Relaxed structures from a DFT study of Cl at the (10-11)[1-210] symmetric tilt grain boundary in hcp Ru

They can include metastable forms and reference structures, such as a clean host or a free molecule. Learned potentials proposed many of the starting structures, and made any amorphous part.

A periodic cell (1 Cl and 139 Ru atoms), relaxed in r2SCAN with the first 20 atoms held:
140
Lattice="6.7603 -4.8633 0 6.7603 4.8633 0 0 0 28.8611" pbc="T T T"
Ru 6.084 -2.667 0
Ru 8.788 -2.667 0
Ru 2.028 -0.428 0
Ru 4.732 -0.428 0
Ru 7.436 -0.428 0
Ru 10.14 -0.428 0
Ru 12.844 -0.428 0
Ru 4.732 2.196 0
Ru 7.436 2.196 0
Ru 10.14 2.196 0
Ru 7.436 -4.095 1.885
Ru 3.38 0.768 1.885
Ru 6.084 0.768 1.885
Ru 8.788 0.768 1.885
Ru 11.492 0.768 1.885
Ru 7.436 -4.095 26.977
Ru 3.38 0.768 26.977
Ru 6.084 0.768 26.977
Ru 8.788 0.768 26.977
Ru 11.492 0.768 26.977
Ru 4.73 -1.518 2.277
Ru 7.434 -1.517 2.278
Ru 10.138 -1.518 2.277
Ru 6.082 3.344 2.276
Ru 8.787 3.344 2.276
Ru 6.082 -3.008 3.974
Ru 8.788 -3.008 3.974
Ru 4.731 1.855 3.975
Ru 7.435 1.857 3.976
Ru 10.14 1.855 3.975
Ru 0.675 -0.388 4.297
Ru 3.378 -0.391 4.295
Ru 6.083 -0.391 4.295
Ru 8.787 -0.391 4.295
Ru 11.491 -0.391 4.295
Ru 4.73 -1.877 6.015
Ru 7.435 -1.878 6.014
Ru 10.14 -1.877 6.016
Ru 6.082 2.986 6.014
Ru 8.787 2.986 6.014
Ru 6.08 -4.121 6.359
Ru 2.027 0.743 6.359
Ru 4.73 0.743 6.364
Ru 7.433 0.745 6.364
Ru 10.137 0.743 6.363
Ru 3.379 -0.752 8.069
Ru 6.082 -0.752 8.064
Ru 8.787 -0.753 8.063
Ru 11.489 -0.752 8.069
Ru 7.435 4.115 8.061
Ru 4.731 -2.993 8.41
Ru 7.433 -2.988 8.41
Ru 3.376 1.87 8.41
Ru 6.083 1.869 8.406
Ru 8.783 1.868 8.406
Ru 2.022 0.384 10.132
Ru 4.729 0.386 10.122
Ru 7.433 0.381 10.128
Ru 10.137 0.386 10.122
Ru 12.844 0.384 10.132
Ru 6.08 -1.865 10.448
Ru 8.786 -1.865 10.448
Ru 3.363 -1.855 10.472
Ru 4.743 3.009 10.472
Ru 7.433 2.999 10.456
Ru 7.433 -3.368 12.13
Ru 4.733 -3.371 12.152
Ru 3.373 1.492 12.153
Ru 6.085 1.507 12.155
Ru 8.781 1.507 12.154
Ru 2.058 -0.804 12.512
Ru 4.736 -0.775 12.523
Ru 7.432 -0.759 12.544
Ru 10.128 -0.775 12.523
Ru 6.046 4.06 12.511
Cl 7.431 -3.97 14.432
Ru 3.353 -2.189 14.431
Ru 5.998 -2.156 14.43
Ru 8.867 -2.156 14.43
Ru 3.425 0.403 14.431
Ru 6.059 0.417 14.431
Ru 8.806 0.416 14.431
Ru 11.439 0.404 14.43
Ru 7.433 2.634 14.43
Ru 4.751 2.674 14.431
Ru 2.059 -0.803 16.349
Ru 4.736 -0.775 16.338
Ru 7.432 -0.758 16.317
Ru 10.128 -0.775 16.338
Ru 6.046 4.061 16.349
Ru 4.733 -3.37 16.708
Ru 7.434 -3.366 16.733
Ru 3.373 1.493 16.708
Ru 6.085 1.508 16.706
Ru 8.781 1.508 16.706
Ru 3.363 -1.854 18.389
Ru 6.08 -1.864 18.414
Ru 8.787 -1.864 18.414
Ru 4.744 3.009 18.389
Ru 7.434 3.001 18.405
Ru 2.022 0.385 18.73
Ru 4.729 0.387 18.739
Ru 7.433 0.382 18.734
Ru 10.137 0.387 18.739
Ru 12.844 0.384 18.73
Ru 4.731 -2.993 20.451
Ru 7.433 -2.989 20.451
Ru 3.376 1.87 20.451
Ru 6.083 1.868 20.455
Ru 8.783 1.867 20.455
Ru 3.379 -0.752 20.792
Ru 6.081 -0.752 20.798
Ru 8.787 -0.752 20.798
Ru 11.489 -0.752 20.792
Ru 7.434 4.115 20.8
Ru 6.081 -4.121 22.502
Ru 2.027 0.743 22.502
Ru 4.731 0.744 22.497
Ru 7.434 0.746 22.498
Ru 10.137 0.744 22.498
Ru 4.73 -1.876 22.846
Ru 7.435 -1.877 22.848
Ru 10.14 -1.876 22.846
Ru 6.083 2.987 22.848
Ru 8.787 2.987 22.848
Ru 0.675 -0.387 24.564
Ru 3.378 -0.39 24.567
Ru 6.083 -0.39 24.567
Ru 8.787 -0.391 24.567
Ru 11.491 -0.39 24.567
Ru 6.082 -3.008 24.888
Ru 8.788 -3.008 24.887
Ru 4.731 1.855 24.887
Ru 7.435 1.857 24.886
Ru 10.14 1.855 24.887
Ru 4.73 -1.519 26.585
Ru 7.435 -1.518 26.583
Ru 10.139 -1.519 26.584
Ru 6.082 3.343 26.586
Ru 8.787 3.343 26.586

A periodic cell (1 Cl and 139 Ru atoms), relaxed in r2SCAN with the first 20 atoms held:
140
Lattice="6.7603 -4.8633 0 6.7603 4.8633 0 0 0 28.8611" pbc="T T T"
Ru 6.084 -2.667 0
Ru 8.788 -2.667 0
Ru 2.028 -0.428 0
Ru 4.732 -0.428 0
Ru 7.436 -0.428 0
Ru 10.14 -0.428 0
Ru 12.844 -0.428 0
Ru 4.732 2.196 0
Ru 7.436 2.196 0
Ru 10.14 2.196 0
Ru 7.436 -4.095 1.885
Ru 3.38 0.768 1.885
Ru 6.084 0.768 1.885
Ru 8.788 0.768 1.885
Ru 11.492 0.768 1.885
Ru 7.436 -4.095 26.977
Ru 3.38 0.768 26.977
Ru 6.084 0.768 26.977
Ru 8.788 0.768 26.977
Ru 11.492 0.768 26.977
Ru 4.731 -1.52 2.273
Ru 7.436 -1.521 2.275
Ru 10.139 -1.52 2.274
Ru 6.083 3.343 2.274
Ru 8.787 3.343 2.274
Ru 6.084 -3.013 3.967
Ru 8.788 -3.013 3.969
Ru 4.733 1.85 3.973
Ru 7.436 1.852 3.973
Ru 10.139 1.851 3.973
Ru 0.676 -0.398 4.292
Ru 3.379 -0.395 4.293
Ru 6.085 -0.397 4.292
Ru 8.787 -0.397 4.293
Ru 11.492 -0.395 4.293
Ru 4.732 -1.886 6.007
Ru 7.435 -1.889 6.014
Ru 10.142 -1.886 6.009
Ru 6.08 2.979 6.007
Ru 8.79 2.979 6.009
Ru 6.083 -4.126 6.352
Ru 2.028 0.739 6.352
Ru 4.731 0.732 6.355
Ru 7.435 0.728 6.36
Ru 10.142 0.734 6.356
Ru 8.787 -0.765 8.048
Ru 3.37 -0.754 8.078
Ru 6.086 -0.762 8.052
Ru 11.506 -0.752 8.077
Ru 7.432 4.091 8.059
Ru 4.731 -3 8.399
Ru 7.429 -3.01 8.418
Ru 3.385 1.865 8.397
Ru 6.084 1.852 8.405
Ru 8.784 1.852 8.407
Ru 2.037 0.334 10.069
Ru 4.734 0.367 10.124
Ru 7.429 0.358 10.129
Ru 10.144 0.371 10.124
Ru 12.84 0.359 10.112
Ru 6.076 -1.864 10.419
Ru 8.793 -1.848 10.39
Ru 4.742 2.985 10.45
Ru 3.378 -1.887 10.45
Ru 7.429 2.993 10.463
Ru 4.71 -3.386 12.125
Ru 3.411 1.46 12.096
Ru 8.812 1.473 12.149
Ru 6.065 1.478 12.157
Cl 7.839 -3.078 12.514
Ru 7.427 -0.754 12.537
Ru 10.139 -0.798 12.538
Ru 2.044 -0.891 12.566
Ru 4.742 -0.829 12.551
Ru 6.061 3.999 12.555
Ru 0.662 0.436 14.383
Ru 3.372 0.41 14.418
Ru 6.076 0.415 14.438
Ru 8.789 0.427 14.442
Ru 11.493 0.415 14.408
Ru 7.42 2.667 14.412
Ru 3.387 -2.207 14.465
Ru 4.736 2.653 14.468
Ru 6.03 -2.166 14.598
Ru 8.813 -2.156 14.61
Ru 4.714 -0.751 16.339
Ru 10.148 -0.752 16.344
Ru 2.01 -0.747 16.321
Ru 6.085 4.116 16.318
Ru 7.431 -0.749 16.352
Ru 4.731 -3.343 16.708
Ru 7.426 -3.35 16.717
Ru 3.369 1.514 16.708
Ru 6.077 1.532 16.723
Ru 8.788 1.532 16.728
Ru 3.376 -1.855 18.414
Ru 6.078 -1.855 18.417
Ru 8.783 -1.856 18.418
Ru 4.723 3.008 18.415
Ru 7.432 3.01 18.412
Ru 2.025 0.387 18.741
Ru 4.73 0.389 18.742
Ru 7.43 0.394 18.744
Ru 10.132 0.389 18.742
Ru 12.836 0.389 18.741
Ru 4.727 -2.988 20.456
Ru 7.432 -2.988 20.456
Ru 3.376 1.875 20.455
Ru 6.08 1.88 20.459
Ru 8.782 1.881 20.458
Ru 3.375 -0.744 20.801
Ru 6.08 -0.742 20.805
Ru 8.785 -0.742 20.804
Ru 11.489 -0.743 20.803
Ru 7.432 4.119 20.8
Ru 6.081 -4.113 22.504
Ru 4.729 0.75 22.505
Ru 7.433 0.749 22.505
Ru 10.136 0.749 22.505
Ru 2.024 0.75 22.504
Ru 4.73 -1.872 22.851
Ru 7.434 -1.872 22.851
Ru 10.137 -1.872 22.85
Ru 6.081 2.992 22.852
Ru 8.786 2.993 22.852
Ru 0.674 -0.386 24.569
Ru 3.379 -0.387 24.569
Ru 6.083 -0.387 24.569
Ru 8.786 -0.387 24.569
Ru 11.49 -0.387 24.569
Ru 6.082 -3.005 24.89
Ru 8.787 -3.005 24.89
Ru 4.731 1.859 24.89
Ru 7.435 1.859 24.89
Ru 10.138 1.859 24.89
Ru 4.73 -1.517 26.586
Ru 7.434 -1.518 26.586
Ru 10.139 -1.518 26.587
Ru 6.082 3.347 26.586
Ru 8.786 3.346 26.587

A periodic cell (1 Cl and 139 Ru atoms), relaxed in r2SCAN with the first 20 atoms held:
140
Lattice="6.7603 -4.8633 0 6.7603 4.8633 0 0 0 28.8611" pbc="T T T"
Ru 6.084 -2.667 0
Ru 8.788 -2.667 0
Ru 2.028 -0.428 0
Ru 4.732 -0.428 0
Ru 7.436 -0.428 0
Ru 10.14 -0.428 0
Ru 12.844 -0.428 0
Ru 4.732 2.196 0
Ru 7.436 2.196 0
Ru 10.14 2.196 0
Ru 7.436 -4.095 1.885
Ru 3.38 0.768 1.885
Ru 6.084 0.768 1.885
Ru 8.788 0.768 1.885
Ru 11.492 0.768 1.885
Ru 7.436 -4.095 26.977
Ru 3.38 0.768 26.977
Ru 6.084 0.768 26.977
Ru 8.788 0.768 26.977
Ru 11.492 0.768 26.977
Ru 4.73 -1.52 2.273
Ru 7.434 -1.519 2.273
Ru 10.139 -1.519 2.273
Ru 6.083 3.345 2.273
Ru 8.786 3.345 2.273
Ru 6.083 -3.01 3.971
Ru 8.788 -3.01 3.968
Ru 4.731 1.853 3.968
Ru 7.435 1.853 3.968
Ru 10.138 1.853 3.968
Ru 0.675 -0.393 4.291
Ru 3.379 -0.394 4.29
Ru 6.083 -0.393 4.29
Ru 8.787 -0.394 4.29
Ru 11.491 -0.393 4.29
Ru 4.731 -1.883 6.005
Ru 7.435 -1.883 6.005
Ru 10.139 -1.882 6.008
Ru 6.082 2.984 6.007
Ru 8.787 2.981 6.007
Ru 6.082 -4.125 6.353
Ru 2.026 0.739 6.351
Ru 4.732 0.739 6.352
Ru 7.432 0.739 6.352
Ru 10.138 0.739 6.35
Ru 3.378 -0.755 8.048
Ru 8.787 -0.755 8.048
Ru 6.082 -0.751 8.054
Ru 11.485 -0.758 8.052
Ru 7.44 4.106 8.052
Ru 4.728 -2.997 8.397
Ru 7.435 -2.997 8.397
Ru 3.381 1.861 8.398
Ru 6.082 1.872 8.398
Ru 8.783 1.862 8.398
Ru 2.027 0.38 10.123
Ru 4.728 0.377 10.115
Ru 7.435 0.377 10.115
Ru 10.135 0.381 10.122
Ru 12.842 0.364 10.11
Ru 3.372 -1.868 10.433
Ru 6.081 -1.882 10.435
Ru 8.79 -1.869 10.433
Ru 4.723 2.988 10.442
Ru 7.439 2.988 10.441
Ru 7.459 -3.42 12.086
Ru 11.465 1.443 12.086
Ru 6.082 1.52 12.125
Ru 3.369 1.511 12.162
Ru 8.794 1.511 12.162
Ru 4.667 -0.761 12.464
Ru 7.494 -0.761 12.465
Ru 6.081 4.088 12.549
Ru 2.033 -0.781 12.55
Ru 10.128 -0.781 12.55
Cl 6.076 -1.838 13.968
Ru 0.655 0.419 14.437
Ru 3.401 0.378 14.445
Ru 8.761 0.379 14.445
Ru 11.505 0.419 14.436
Ru 4.704 2.664 14.446
Ru 7.459 2.665 14.447
Ru 3.308 -2.233 14.472
Ru 8.855 -2.234 14.472
Ru 6.081 0.454 14.462
Ru 2.026 -0.775 16.323
Ru 10.135 -0.775 16.322
Ru 6.08 4.109 16.328
Ru 4.723 -0.726 16.408
Ru 7.439 -0.727 16.408
Ru 4.723 -3.363 16.743
Ru 7.441 -3.363 16.743
Ru 3.371 1.529 16.708
Ru 6.082 1.52 16.737
Ru 8.793 1.528 16.709
Ru 3.371 -1.858 18.427
Ru 6.081 -1.864 18.418
Ru 8.792 -1.859 18.428
Ru 4.725 3.002 18.427
Ru 7.437 3.002 18.427
Ru 2.023 0.393 18.738
Ru 10.139 0.394 18.738
Ru 12.842 0.379 18.746
Ru 4.727 0.385 18.754
Ru 7.436 0.385 18.754
Ru 4.728 -2.986 20.467
Ru 7.436 -2.986 20.467
Ru 3.377 1.872 20.465
Ru 6.082 1.869 20.459
Ru 8.786 1.872 20.465
Ru 6.082 -0.752 20.803
Ru 3.377 -0.745 20.811
Ru 8.788 -0.745 20.811
Ru 11.487 -0.745 20.811
Ru 7.438 4.119 20.811
Ru 6.082 -4.118 22.508
Ru 2.026 0.748 22.511
Ru 4.731 0.747 22.509
Ru 7.433 0.748 22.509
Ru 10.138 0.747 22.511
Ru 4.731 -1.875 22.857
Ru 7.436 -1.875 22.857
Ru 10.14 -1.874 22.855
Ru 6.083 2.99 22.854
Ru 8.786 2.99 22.855
Ru 0.675 -0.388 24.572
Ru 3.379 -0.388 24.573
Ru 6.083 -0.389 24.572
Ru 8.787 -0.389 24.573
Ru 11.492 -0.388 24.572
Ru 6.083 -3.006 24.891
Ru 8.787 -3.006 24.894
Ru 4.731 1.857 24.893
Ru 7.435 1.858 24.893
Ru 10.139 1.857 24.894
Ru 4.731 -1.518 26.589
Ru 7.435 -1.518 26.589
Ru 10.138 -1.518 26.589
Ru 6.083 3.344 26.588
Ru 8.787 3.345 26.589

A periodic cell (1 Cl and 139 Ru atoms), relaxed in r2SCAN with the first 20 atoms held:
140
Lattice="6.7603 -4.8633 0 6.7603 4.8633 0 0 0 28.8611" pbc="T T T"
Ru 6.084 -2.667 0
Ru 8.788 -2.667 0
Ru 2.028 -0.428 0
Ru 4.732 -0.428 0
Ru 7.436 -0.428 0
Ru 10.14 -0.428 0
Ru 12.844 -0.428 0
Ru 4.732 2.196 0
Ru 7.436 2.196 0
Ru 10.14 2.196 0
Ru 7.436 -4.095 1.885
Ru 3.38 0.768 1.885
Ru 6.084 0.768 1.885
Ru 8.788 0.768 1.885
Ru 11.492 0.768 1.885
Ru 7.436 -4.095 26.977
Ru 3.38 0.768 26.977
Ru 6.084 0.768 26.977
Ru 8.788 0.768 26.977
Ru 11.492 0.768 26.977
Ru 4.73 -1.518 2.275
Ru 7.435 -1.517 2.277
Ru 10.139 -1.518 2.275
Ru 6.082 3.345 2.274
Ru 8.787 3.345 2.274
Ru 6.083 -3.007 3.971
Ru 8.789 -3.007 3.971
Ru 4.732 1.856 3.972
Ru 7.436 1.857 3.973
Ru 10.14 1.856 3.972
Ru 0.675 -0.388 4.296
Ru 3.38 -0.389 4.293
Ru 6.082 -0.39 4.292
Ru 8.788 -0.391 4.291
Ru 11.491 -0.389 4.293
Ru 4.73 -1.88 6.015
Ru 7.435 -1.876 6.008
Ru 10.141 -1.879 6.015
Ru 6.081 2.986 6.011
Ru 8.79 2.986 6.011
Ru 6.084 -4.12 6.353
Ru 2.025 0.744 6.353
Ru 4.729 0.744 6.356
Ru 7.435 0.741 6.362
Ru 10.14 0.744 6.356
Ru 6.08 -0.744 8.05
Ru 8.79 -0.745 8.05
Ru 3.379 -0.755 8.059
Ru 11.492 -0.754 8.058
Ru 7.435 4.107 8.06
Ru 4.74 -2.986 8.418
Ru 7.434 -3 8.408
Ru 3.369 1.877 8.418
Ru 6.086 1.868 8.404
Ru 8.782 1.868 8.404
Ru 2.029 0.376 10.122
Ru 4.741 0.381 10.137
Ru 7.435 0.403 10.137
Ru 10.128 0.381 10.136
Ru 12.84 0.376 10.123
Ru 3.381 -1.864 10.445
Ru 6.061 -1.868 10.409
Ru 8.808 -1.868 10.409
Ru 4.728 3 10.444
Ru 7.434 2.981 10.46
Ru 7.434 -3.442 12.092
Ru 6.079 1.525 12.133
Ru 8.79 1.526 12.133
Ru 4.74 -3.342 12.153
Ru 3.369 1.522 12.154
Ru 2.051 -0.786 12.549
Ru 4.661 -0.773 12.525
Ru 10.206 -0.773 12.524
Ru 6.056 4.077 12.549
Cl 7.437 -1.278 12.99
Ru 0.673 0.393 14.431
Ru 3.389 0.391 14.438
Ru 6.093 0.415 14.413
Ru 8.775 0.415 14.415
Ru 11.478 0.391 14.438
Ru 7.435 2.645 14.434
Ru 3.371 -2.226 14.465
Ru 4.737 2.637 14.462
Ru 5.998 -2.248 14.563
Ru 8.87 -2.247 14.566
Ru 2.017 -0.773 16.328
Ru 4.725 -0.765 16.345
Ru 7.432 -0.765 16.331
Ru 10.141 -0.764 16.346
Ru 6.088 4.091 16.328
Ru 4.731 -3.353 16.717
Ru 7.434 -3.364 16.722
Ru 3.376 1.511 16.717
Ru 6.08 1.514 16.704
Ru 8.787 1.515 16.705
Ru 3.38 -1.868 18.418
Ru 6.083 -1.867 18.422
Ru 8.784 -1.867 18.422
Ru 4.727 2.995 18.418
Ru 7.434 2.984 18.407
Ru 2.027 0.377 18.738
Ru 7.433 0.377 18.734
Ru 10.133 0.375 18.75
Ru 12.839 0.376 18.739
Ru 4.734 0.375 18.75
Ru 4.73 -2.998 20.456
Ru 7.434 -3.001 20.457
Ru 3.376 1.865 20.455
Ru 6.084 1.865 20.458
Ru 8.783 1.866 20.458
Ru 3.378 -0.755 20.802
Ru 6.083 -0.753 20.803
Ru 8.785 -0.753 20.803
Ru 11.491 -0.755 20.802
Ru 7.434 4.106 20.799
Ru 6.083 -4.123 22.504
Ru 2.026 0.741 22.504
Ru 4.73 0.741 22.505
Ru 7.434 0.741 22.506
Ru 10.137 0.742 22.505
Ru 4.731 -1.88 22.851
Ru 7.435 -1.881 22.852
Ru 10.139 -1.88 22.851
Ru 6.083 2.984 22.851
Ru 8.787 2.984 22.851
Ru 0.675 -0.392 24.569
Ru 3.38 -0.392 24.569
Ru 6.083 -0.392 24.569
Ru 8.787 -0.392 24.569
Ru 11.491 -0.392 24.569
Ru 6.083 -3.01 24.89
Ru 8.788 -3.01 24.89
Ru 4.731 1.854 24.89
Ru 7.435 1.854 24.892
Ru 10.14 1.854 24.89
Ru 4.73 -1.52 26.587
Ru 7.434 -1.52 26.586
Ru 10.139 -1.52 26.587
Ru 6.083 3.344 26.587
Ru 8.787 3.344 26.587

A periodic cell (1 Cl and 140 Ru atoms), relaxed in r2SCAN with the first 20 atoms held:
141
Lattice="6.7603 -4.8633 0 6.7603 4.8633 0 0 0 28.8611" pbc="T T T"
Ru 6.084 -2.667 0
Ru 8.788 -2.667 0
Ru 2.028 -0.428 0
Ru 4.732 -0.428 0
Ru 7.436 -0.428 0
Ru 10.14 -0.428 0
Ru 12.844 -0.428 0
Ru 4.732 2.196 0
Ru 7.436 2.196 0
Ru 10.14 2.196 0
Ru 7.436 -4.095 1.885
Ru 3.38 0.768 1.885
Ru 6.084 0.768 1.885
Ru 8.788 0.768 1.885
Ru 11.492 0.768 1.885
Ru 7.436 -4.095 26.977
Ru 3.38 0.768 26.977
Ru 6.084 0.768 26.977
Ru 8.788 0.768 26.977
Ru 11.492 0.768 26.977
Ru 4.731 -1.521 2.265
Ru 7.435 -1.52 2.265
Ru 10.138 -1.519 2.264
Ru 6.083 3.344 2.264
Ru 8.787 3.344 2.264
Ru 6.083 -3.012 3.954
Ru 8.788 -3.011 3.954
Ru 4.732 1.853 3.953
Ru 7.435 1.853 3.954
Ru 10.14 1.852 3.954
Ru 0.675 -0.394 4.276
Ru 3.38 -0.394 4.276
Ru 6.083 -0.396 4.276
Ru 8.785 -0.394 4.276
Ru 11.491 -0.393 4.276
Ru 4.731 -1.886 5.987
Ru 7.435 -1.886 5.987
Ru 10.139 -1.882 5.98
Ru 6.082 2.983 5.984
Ru 8.787 2.981 5.98
Ru 6.082 -4.128 6.328
Ru 2.028 0.737 6.326
Ru 4.734 0.739 6.327
Ru 7.43 0.74 6.327
Ru 10.136 0.737 6.326
Ru 3.382 -0.756 8.01
Ru 8.783 -0.757 8.01
Ru 11.489 -0.759 8.03
Ru 6.082 -0.746 8.016
Ru 7.435 4.104 8.03
Ru 4.732 -3.003 8.374
Ru 7.431 -3.003 8.374
Ru 3.381 1.866 8.359
Ru 6.081 1.872 8.374
Ru 8.782 1.866 8.359
Ru 12.842 0.342 10.069
Ru 2.047 0.362 10.056
Ru 4.721 0.386 10.074
Ru 7.442 0.386 10.075
Ru 10.116 0.362 10.056
Ru 6.081 -1.861 10.342
Ru 3.361 -1.875 10.377
Ru 8.801 -1.875 10.376
Ru 4.73 2.986 10.43
Ru 7.431 2.986 10.43
Ru 7.564 -3.471 12.043
Ru 11.359 1.391 12.043
Ru 3.36 1.527 12.127
Ru 6.081 1.518 12.147
Ru 8.803 1.527 12.128
Ru 4.611 -0.693 12.427
Ru 7.55 -0.691 12.427
Ru 2.038 -0.799 12.555
Ru 10.122 -0.799 12.555
Ru 6.08 4.061 12.558
Cl 6.08 -2.216 13.015
Ru 3.382 0.406 14.443
Ru 8.779 0.406 14.443
Ru 4.737 2.629 14.446
Ru 7.424 2.628 14.446
Ru 3.361 -2.215 14.517
Ru 8.8 -2.216 14.52
Ru 0.679 0.403 14.459
Ru 6.08 0.367 14.457
Ru 11.481 0.402 14.459
Ru 6.081 -2.227 15.095
Ru 2.024 -0.755 16.35
Ru 10.136 -0.755 16.35
Ru 6.08 4.089 16.346
Ru 4.656 -0.707 16.457
Ru 7.504 -0.707 16.457
Ru 3.358 1.538 16.741
Ru 6.081 1.521 16.738
Ru 8.805 1.537 16.742
Ru 7.491 -3.387 16.806
Ru 11.432 1.476 16.807
Ru 4.728 3 18.45
Ru 7.434 3.001 18.449
Ru 3.373 -1.863 18.479
Ru 6.081 -1.857 18.467
Ru 8.79 -1.864 18.48
Ru 2.041 0.375 18.799
Ru 4.729 0.391 18.795
Ru 7.433 0.392 18.796
Ru 10.122 0.375 18.799
Ru 12.841 0.374 18.784
Ru 4.731 -2.992 20.491
Ru 7.432 -2.992 20.491
Ru 3.381 1.874 20.5
Ru 6.081 1.883 20.493
Ru 8.781 1.874 20.5
Ru 3.381 -0.747 20.846
Ru 6.082 -0.743 20.838
Ru 8.783 -0.748 20.846
Ru 11.49 -0.748 20.835
Ru 7.435 4.115 20.835
Ru 6.082 -4.12 22.53
Ru 2.027 0.746 22.533
Ru 4.732 0.749 22.535
Ru 7.432 0.749 22.535
Ru 10.138 0.746 22.533
Ru 4.732 -1.876 22.877
Ru 7.434 -1.876 22.877
Ru 10.139 -1.875 22.881
Ru 6.083 2.99 22.88
Ru 8.787 2.989 22.881
Ru 0.676 -0.389 24.587
Ru 3.38 -0.388 24.586
Ru 6.083 -0.39 24.585
Ru 8.786 -0.389 24.586
Ru 11.491 -0.389 24.587
Ru 6.083 -3.007 24.907
Ru 8.787 -3.006 24.907
Ru 4.732 1.857 24.909
Ru 7.435 1.857 24.908
Ru 10.14 1.857 24.907
Ru 4.73 -1.52 26.598
Ru 7.435 -1.519 26.598
Ru 10.138 -1.519 26.597
Ru 6.083 3.344 26.597
Ru 8.787 3.345 26.597

A slab (1 Cl and 140 Ru atoms), relaxed in r2SCAN with the first 20 atoms held:
141
Lattice="6.7603 -4.8633 0 6.7603 4.8633 0 0 0 39.89" pbc="T T F"
Ru 7.432 -4.081 17.035
Ru 3.376 0.782 17.035
Ru 6.08 0.782 17.035
Ru 8.784 0.782 17.035
Ru 11.488 0.782 17.035
Ru 6.08 -2.662 18.92
Ru 8.784 -2.662 18.92
Ru 2.024 -0.418 18.92
Ru 4.728 -0.418 18.92
Ru 7.432 -0.418 18.92
Ru 10.136 -0.418 18.92
Ru 12.84 -0.418 18.92
Ru 4.728 2.201 18.92
Ru 7.432 2.201 18.92
Ru 10.136 2.201 18.92
Ru 7.432 -4.086 20.806
Ru 3.376 0.777 20.806
Ru 6.08 0.777 20.806
Ru 8.784 0.777 20.806
Ru 11.488 0.777 20.806
Ru 2.024 -0.716 6.504
Ru 4.728 -0.716 6.504
Ru 7.432 -0.716 6.504
Ru 10.136 -0.716 6.504
Ru 6.08 4.147 6.504
Ru 4.727 -3.374 6.784
Ru 7.431 -3.374 6.784
Ru 3.375 1.49 6.784
Ru 6.079 1.489 6.784
Ru 8.783 1.49 6.784
Ru 3.375 -1.839 8.44
Ru 6.079 -1.839 8.44
Ru 8.783 -1.839 8.44
Ru 4.727 3.024 8.44
Ru 7.431 3.024 8.44
Ru 2.022 0.398 8.765
Ru 4.726 0.398 8.765
Ru 7.43 0.398 8.765
Ru 10.134 0.398 8.765
Ru 12.838 0.398 8.765
Ru 4.727 -2.984 10.515
Ru 7.431 -2.984 10.515
Ru 3.375 1.88 10.515
Ru 6.079 1.88 10.515
Ru 8.783 1.88 10.515
Ru 3.376 -0.74 10.854
Ru 6.08 -0.74 10.854
Ru 8.784 -0.74 10.854
Ru 11.488 -0.74 10.854
Ru 7.432 4.123 10.854
Ru 6.08 -4.108 12.553
Ru 2.024 0.756 12.553
Ru 4.728 0.756 12.553
Ru 7.432 0.756 12.553
Ru 10.136 0.756 12.553
Ru 4.728 -1.864 12.904
Ru 7.432 -1.864 12.904
Ru 10.136 -1.864 12.904
Ru 6.079 2.999 12.904
Ru 8.784 2.999 12.904
Ru 0.672 -0.38 14.626
Ru 3.376 -0.38 14.626
Ru 6.08 -0.38 14.626
Ru 8.784 -0.38 14.626
Ru 11.488 -0.38 14.626
Ru 6.08 -2.996 14.942
Ru 8.784 -2.996 14.942
Ru 4.728 1.867 14.942
Ru 7.432 1.867 14.942
Ru 10.136 1.867 14.942
Ru 4.727 -1.507 16.642
Ru 7.431 -1.507 16.642
Ru 10.136 -1.507 16.642
Ru 6.079 3.356 16.642
Ru 8.784 3.356 16.642
Ru 4.727 -1.508 21.198
Ru 7.432 -1.508 21.198
Ru 10.136 -1.508 21.198
Ru 6.079 3.355 21.198
Ru 8.784 3.355 21.197
Ru 6.08 -2.998 22.897
Ru 8.785 -2.997 22.897
Ru 4.728 1.865 22.897
Ru 7.432 1.866 22.896
Ru 10.137 1.866 22.897
Ru 0.672 -0.38 23.218
Ru 3.375 -0.38 23.218
Ru 6.08 -0.38 23.218
Ru 8.784 -0.381 23.217
Ru 11.488 -0.381 23.218
Ru 4.727 -1.867 24.938
Ru 7.432 -1.867 24.938
Ru 10.135 -1.867 24.938
Ru 6.08 2.997 24.938
Ru 8.784 2.996 24.938
Ru 6.079 -4.11 25.283
Ru 2.023 0.751 25.282
Ru 4.727 0.753 25.283
Ru 7.432 0.753 25.283
Ru 10.135 0.753 25.283
Ru 3.375 -0.739 26.993
Ru 6.08 -0.739 26.989
Ru 8.784 -0.736 26.992
Ru 11.487 -0.739 26.989
Ru 7.432 4.124 26.993
Ru 4.729 -2.983 27.334
Ru 7.431 -2.984 27.338
Ru 3.375 1.879 27.338
Ru 6.077 1.881 27.334
Ru 8.783 1.88 27.334
Ru 2.023 0.385 29.047
Ru 4.726 0.386 29.039
Ru 7.432 0.387 29.036
Ru 10.135 0.387 29.036
Ru 12.841 0.386 29.039
Ru 3.375 -1.855 29.38
Ru 6.088 -1.859 29.37
Ru 8.783 -1.859 29.382
Ru 4.717 3.004 29.37
Ru 7.431 3.009 29.38
Ru 4.726 -3.327 31.121
Ru 7.424 -3.335 31.139
Ru 3.38 1.528 31.138
Ru 6.078 1.536 31.121
Ru 8.782 1.524 31.116
Ru 4.728 -0.707 31.45
Ru 2.023 -0.706 31.453
Ru 7.438 -0.724 31.455
Ru 10.127 -0.724 31.456
Ru 6.077 4.157 31.45
Ru 3.372 -2.25 33.098
Ru 6.042 -2.224 33.105
Ru 8.783 -2.229 33.135
Ru 4.763 2.638 33.105
Ru 7.434 2.614 33.097
Ru 0.633 0.374 33.416
Ru 3.413 0.375 33.416
Ru 6.09 0.42 33.375
Ru 8.783 0.431 33.378
Ru 11.476 0.42 33.376
Cl 2.022 1.338 35.195
